Relaxed structures from a DFT study of N2 adsorbed on Ni-terminated δ-Ni2Si(100) (axes b < a < c)

They can include metastable forms and reference structures, such as a clean host or a free molecule. Learned potentials proposed many of the starting structures, and made any amorphous part.

A slab (N2Ni48Si24), relaxed in rev-vdW-DF2 with the first 32 atoms held:
74
Lattice="10.2355 0 0 -0.551 10.2207 0 0 0 22.5" pbc="T T F"
Ni 0.311 1.679 6
Ni 7.85 4.234 6
Ni 5.154 6.789 6
Ni 2.457 9.344 6
Ni 4.737 0.949 6.646
Ni 2.041 3.504 6.646
Ni 9.58 6.059 6.646
Ni 6.883 8.614 6.646
Si 9.008 0.055 6.872
Si 6.311 2.61 6.872
Si 3.615 5.165 6.872
Si 0.918 7.72 6.872
Si 2.542 1.332 7.232
Si -0.155 3.887 7.232
Si 7.384 6.443 7.232
Si 4.687 8.998 7.232
Ni 8.507 2.226 7.459
Ni 5.81 4.782 7.459
Ni 3.114 7.337 7.459
Ni 0.417 9.892 7.459
Ni 6.777 0.401 8.104
Ni 4.081 2.956 8.104
Ni 1.384 5.511 8.104
Ni 8.923 8.067 8.104
Ni 0.762 2.154 8.508
Ni 8.3 4.709 8.508
Ni 5.604 7.264 8.508
Ni 2.907 9.819 8.508
Ni 9.268 0.329 9.154
Ni 6.571 2.884 9.154
Ni 3.874 5.439 9.154
Ni 1.178 7.994 9.154
Si 4.994 1.224 9.343
Si 2.302 3.775 9.343
Si 9.843 6.33 9.326
Si 7.139 8.892 9.327
Si 8.733 2.466 9.786
Si 6.035 5.019 9.79
Si 3.341 7.575 9.786
Si 0.636 10.123 9.793
Ni 2.773 1.576 9.925
Ni 0.081 4.133 9.922
Ni 7.619 6.69 9.902
Ni 4.92 9.246 9.922
Ni 7.187 0.85 10.534
Ni 4.499 3.398 10.54
Ni 1.81 5.944 10.534
Ni 9.324 8.49 10.602
Ni 0.347 1.721 11.041
Ni 7.889 4.274 11.047
Ni 5.192 6.831 11.047
Ni 2.498 9.382 11.041
Ni 4.714 0.926 11.574
Ni 2.019 3.479 11.573
Ni 9.554 6.041 11.552
Ni 6.866 8.587 11.552
Ni 8.476 2.199 12.216
Si -0.175 3.873 12.249
Ni 5.784 4.754 12.22
Si 7.37 6.427 12.213
Ni 3.088 7.305 12.216
Si 0.853 7.652 12.212
Si 4.674 8.977 12.249
Ni 0.399 9.874 12.212
Si 8.392 10.206 12.214
Si 2.528 1.318 12.257
Si 6.239 2.538 12.28
Si 3.546 5.089 12.28
Ni 6.744 0.357 12.884
Ni 4.042 2.916 12.904
Ni 1.342 5.475 12.884
Ni 8.892 8.033 13.01
N 8.853 7.983 14.825
N 8.833 7.954 15.94

A slab (N2Ni48Si24), relaxed in rev-vdW-DF2 with the first 32 atoms held:
74
Lattice="10.2355 0 0 -0.551 10.2207 0 0 0 22.5" pbc="T T F"
Ni 0.311 1.679 6
Ni 7.85 4.234 6
Ni 5.154 6.789 6
Ni 2.457 9.344 6
Ni 4.737 0.949 6.646
Ni 2.041 3.504 6.646
Ni 9.58 6.059 6.646
Ni 6.883 8.614 6.646
Si 9.008 0.055 6.872
Si 6.311 2.61 6.872
Si 3.615 5.165 6.872
Si 0.918 7.72 6.872
Si 2.542 1.332 7.232
Si -0.155 3.887 7.232
Si 7.384 6.443 7.232
Si 4.687 8.998 7.232
Ni 8.507 2.226 7.459
Ni 5.81 4.782 7.459
Ni 3.114 7.337 7.459
Ni 0.417 9.892 7.459
Ni 6.777 0.401 8.104
Ni 4.081 2.956 8.104
Ni 1.384 5.511 8.104
Ni 8.923 8.067 8.104
Ni 0.762 2.154 8.508
Ni 8.3 4.709 8.508
Ni 5.604 7.264 8.508
Ni 2.907 9.819 8.508
Ni 9.268 0.329 9.154
Ni 6.571 2.884 9.154
Ni 3.874 5.439 9.154
Ni 1.178 7.994 9.154
Si 4.997 1.223 9.349
Si 2.308 3.769 9.347
Si 9.832 6.326 9.258
Si 7.133 8.896 9.347
Si 8.729 2.466 9.792
Si 6.038 5.017 9.792
Si 3.346 7.574 9.775
Si 0.641 10.137 9.775
Ni 2.778 1.578 9.934
Ni 0.084 4.134 9.897
Ni 7.618 6.694 9.897
Ni 4.92 9.246 9.934
Ni 7.194 0.844 10.542
Ni 4.501 3.397 10.542
Ni 1.834 5.904 10.574
Ni 9.291 8.537 10.575
Ni 0.354 1.727 11.035
Ni 5.199 6.834 11.035
Ni 2.508 9.398 11.041
Ni 7.891 4.277 11.076
Ni 9.568 6.046 11.463
Ni 4.726 0.937 11.582
Ni 2.012 3.496 11.593
Ni 6.878 8.585 11.593
Si 0.915 7.717 11.869
Ni 8.481 2.185 12.225
Si -0.177 3.853 12.196
Ni 5.771 4.754 12.225
Si 7.352 6.419 12.196
Ni 3.112 7.311 12.215
Ni 0.391 9.889 12.216
Si 2.534 1.33 12.264
Si 6.247 2.542 12.297
Si 3.535 5.088 12.282
Si 4.685 8.99 12.264
Si 8.385 10.191 12.283
Ni 6.745 0.363 12.913
Ni 4.045 2.922 12.913
Ni 1.27 5.532 12.973
Ni 8.952 7.952 12.973
N 0.326 6.259 14.426
N 9.729 7.049 14.424

A slab (N2Ni48Si24), relaxed in rev-vdW-DF2 with the first 32 atoms held:
74
Lattice="10.2355 0 0 -0.551 10.2207 0 0 0 22.5" pbc="T T F"
Ni 0.311 1.679 6
Ni 7.85 4.234 6
Ni 5.154 6.789 6
Ni 2.457 9.344 6
Ni 4.737 0.949 6.646
Ni 2.041 3.504 6.646
Ni 9.58 6.059 6.646
Ni 6.883 8.614 6.646
Si 9.008 0.055 6.872
Si 6.311 2.61 6.872
Si 3.615 5.165 6.872
Si 0.918 7.72 6.872
Si 2.542 1.332 7.232
Si -0.155 3.887 7.232
Si 7.384 6.443 7.232
Si 4.687 8.998 7.232
Ni 8.507 2.226 7.459
Ni 5.81 4.782 7.459
Ni 3.114 7.337 7.459
Ni 0.417 9.892 7.459
Ni 6.777 0.401 8.104
Ni 4.081 2.956 8.104
Ni 1.384 5.511 8.104
Ni 8.923 8.067 8.104
Ni 0.762 2.154 8.508
Ni 8.3 4.709 8.508
Ni 5.604 7.264 8.508
Ni 2.907 9.819 8.508
Ni 9.268 0.329 9.154
Ni 6.571 2.884 9.154
Ni 3.874 5.439 9.154
Ni 1.178 7.994 9.154
Si 5.001 1.224 9.34
Si 2.302 3.781 9.34
Si 9.842 6.336 9.352
Si 7.146 8.891 9.352
Si 6.064 5.049 9.701
Si 8.725 2.473 9.797
Si 3.348 7.567 9.797
Si 0.651 10.138 9.788
Ni 2.796 1.601 9.923
Ni 0.07 4.13 9.928
Ni 7.623 6.695 9.929
Ni 4.918 9.235 9.928
Ni 7.199 0.825 10.531
Ni 1.784 5.955 10.531
Ni 9.338 8.505 10.532
Ni 4.609 3.514 10.637
Ni 0.341 1.712 11.043
Ni 2.489 9.376 11.043
Ni 7.745 4.268 11.087
Ni 5.194 6.686 11.087
Ni 4.704 0.919 11.561
Ni 2.013 3.47 11.561
Ni 9.538 5.997 11.577
Ni 6.823 8.569 11.577
Si 2.504 1.293 12.243
Ni 8.467 2.189 12.202
Si 6.229 2.547 12.205
Si 3.557 5.079 12.206
Si 7.357 6.414 12.239
Ni 3.078 7.295 12.202
Ni 0.372 9.844 12.207
Si -0.183 3.848 12.26
Si 0.836 7.624 12.277
Si 4.65 8.967 12.26
Si 8.366 10.188 12.277
Ni 5.799 4.769 12.744
Ni 6.714 0.364 12.887
Ni 4.002 2.873 12.91
Ni 1.351 5.446 12.887
Ni 8.873 8.014 12.882
N 5.93 4.907 14.56
N 6.003 4.983 15.671
